Relaxed surfaces of MoC2Zr4N2Ta (Pmma)

Miller indices refer to the conventional cell with roughly a = 4.7 Å, b = 4.7 Å, c = 12.6 Å. A slab's termination, or an adsorbate's site, needn't be the most stable one. Unless it was free, the lattice is the bulk crystal's, which may come from another functional.

A (001) slab (4 C, 2 Mo, 4 N, 2 Ta and 8 Zr atoms), relaxed in r2SCAN:
20
Lattice="4.68 0 0 0 4.6864 0 0 0 25.161" pbc="T T F"
N 0 1.172 7.525
N 2.34 3.515 7.528
Zr 2.34 1.172 7.634
Zr 0 3.515 7.649
C 2.34 1.172 9.757
C 0 3.515 9.776
Zr 0 1.172 9.864
Zr 2.34 3.515 9.872
Mo 0 3.515 11.932
Ta 2.34 1.172 11.954
Mo 0 1.172 13.229
Ta 2.34 3.515 13.207
Zr 2.34 1.172 15.289
Zr 0 3.515 15.297
C 0 1.172 15.385
C 2.34 3.515 15.404
Zr 0 1.172 17.512
Zr 2.34 3.515 17.527
N 2.34 1.172 17.633
N 0 3.515 17.636
